Relaxed surfaces of Y2Al3Si (Pmm2)

Miller indices refer to the conventional cell with roughly a = 3.9 Å, b = 4.3 Å, c = 7.5 Å. A slab's termination, or an adsorbate's site, needn't be the most stable one. Unless it was free, the lattice is the bulk crystal's, which may come from another functional.

A (111) slab (9 Al, 3 Si and 6 Y atoms), relaxed in RPBE with the first 6 atoms held:
18
Lattice="5.8777 0 0 2.7066 8.0474 0 0 0 21.6773" pbc="T T F"
Al 1.818 0.641 10.379
Al 6.11 4.725 10.402
Y 4.757 1.758 10.815
Y 3.171 5.911 10.866
Al 1.818 2.994 11.299
Si 6.11 7.015 11.298
Al 4.363 1.603 7.635
Al 2.645 5.688 7.676
Y 1.591 2.835 8.159
Y 5.871 6.969 8.21
Si 0.248 0.01 8.479
Al 4.491 4.055 8.491
Al 3.436 3.622 13.214
Al 7.694 7.678 13.251
Y 2.064 0.538 13.484
Y 6.257 4.98 13.546
Al 5.446 2.108 13.929
Si 3.429 5.966 13.95

A (111) slab (9 Al, 3 Si and 6 Y atoms), relaxed in RPBE with the first 10 atoms held:
18
Lattice="5.8777 0 0 2.7066 8.0474 0 0 0 21.6773" pbc="T T F"
Al 4.363 1.603 6.385
Al 2.645 5.688 6.426
Y 1.591 2.835 6.909
Y 5.871 6.969 6.96
Si 0.248 0.01 7.229
Al 4.491 4.055 7.241
Al 1.818 0.641 9.129
Al 6.11 4.725 9.152
Y 4.757 1.758 9.565
Y 3.171 5.911 9.616
Si 6.177 7.044 10.047
Al 1.727 2.951 10.277
Al 3.55 3.666 11.947
Al 7.755 7.713 12.025
Y 2.136 0.513 12.261
Y 6.315 5.047 12.33
Al 5.577 2.155 12.641
Si 3.469 5.984 12.726

A (111) slab with Cl added as an adsorbate (9 Al, 1 Cl, 3 Si and 6 Y atoms), relaxed in RPBE with the first 10 atoms held:
19
Lattice="5.8777 0 0 2.7066 8.0474 0 0 0 21.6773" pbc="T T F"
Al 5.446 2.108 6.498
Si 3.429 5.966 6.477
Y 2.064 0.538 6.944
Y 6.257 4.98 6.881
Al 3.436 3.622 7.214
Al 7.694 7.678 7.177
Al 1.818 2.994 9.129
Si 6.11 7.015 9.13
Y 4.757 1.758 9.612
Y 3.171 5.911 9.561
Al 1.826 0.646 10.073
Al 6.139 4.733 10.133
Si 3.018 8 11.907
Al 4.631 4.205 12.128
Y 1.759 2.84 12.269
Y 5.944 7.072 12.252
Al 4.76 1.772 12.736
Al 2.654 5.705 12.819
Cl 3.202 1.053 14.306

A (111) slab with Cl added as an adsorbate (9 Al, 1 Cl, 3 Si and 6 Y atoms), relaxed in RPBE with the first 10 atoms held:
19
Lattice="5.8777 0 0 2.7066 8.0474 0 0 0 21.6773" pbc="T T F"
Al 5.446 2.108 6.498
Si 3.429 5.966 6.477
Y 2.064 0.538 6.944
Y 6.257 4.98 6.881
Al 3.436 3.622 7.214
Al 7.694 7.678 7.177
Al 1.818 2.994 9.129
Si 6.11 7.015 9.13
Y 4.757 1.758 9.612
Y 3.171 5.911 9.561
Al 1.804 0.63 10.079
Al 6.137 4.739 10.205
Al 4.24 3.969 11.744
Si 2.856 7.984 11.859
Y 5.758 7.014 12.268
Y 1.52 2.706 12.405
Al 2.49 5.645 12.71
Al 4.387 1.587 12.989
Cl 5.899 2.381 14.64

A (111) slab with Cl added as an adsorbate (9 Al, 1 Cl, 3 Si and 6 Y atoms), relaxed in RPBE with the first 10 atoms held:
19
Lattice="5.8777 0 0 2.7066 8.0474 0 0 0 21.6773" pbc="T T F"
Al 4.363 1.603 6.385
Al 2.645 5.688 6.426
Y 1.591 2.835 6.909
Y 5.871 6.969 6.96
Si 0.248 0.01 7.229
Al 4.491 4.055 7.241
Al 1.818 0.641 9.129
Al 6.11 4.725 9.152
Y 4.757 1.758 9.565
Y 3.171 5.911 9.616
Si 6.23 7.061 10.097
Al 1.766 2.975 10.302
Al 8.108 7.852 11.69
Al 3.723 3.723 11.829
Y 2.333 0.531 12.4
Al 5.785 2.266 12.543
Y 6.408 5.213 12.501
Si 3.489 6.005 12.676
Cl 6.394 7.353 14.333

A (111) slab with Cl added as an adsorbate (9 Al, 1 Cl, 3 Si and 6 Y atoms), relaxed in RPBE with the first 10 atoms held:
19
Lattice="5.8777 0 0 2.7066 8.0474 0 0 0 21.6773" pbc="T T F"
Al 4.363 1.603 6.385
Al 2.645 5.688 6.426
Y 1.591 2.835 6.909
Y 5.871 6.969 6.96
Si 0.248 0.01 7.229
Al 4.491 4.055 7.241
Al 1.818 0.641 9.129
Al 6.11 4.725 9.152
Y 4.757 1.758 9.565
Y 3.171 5.911 9.616
Si 6.17 7.037 10.087
Al 1.776 2.971 10.207
Al 3.655 3.737 11.741
Al 7.887 7.713 11.81
Y 6.363 4.942 12.333
Y 2.155 0.628 12.394
Si 3.462 5.978 12.757
Al 5.266 2.036 12.976
Cl 3.516 1.424 14.577

A (111) slab (9 Al, 3 Si and 6 Y atoms), relaxed in RPBE with the first 10 atoms held:
18
Lattice="5.8777 0 0 2.7066 8.0474 0 0 0 21.6773" pbc="T T F"
Al 5.446 2.108 6.498
Si 3.429 5.966 6.477
Y 2.064 0.538 6.944
Y 6.257 4.98 6.881
Al 3.436 3.622 7.214
Al 7.694 7.678 7.177
Al 1.818 2.994 9.129
Si 6.11 7.015 9.13
Y 4.757 1.758 9.612
Y 3.171 5.911 9.561
Al 1.807 0.628 10.09
Al 6.118 4.736 10.138
Al 4.454 4.042 11.982
Si 2.927 8.042 11.971
Y 1.56 2.811 12.295
Y 5.828 6.971 12.257
Al 2.582 5.667 12.744
Al 4.338 1.594 12.807
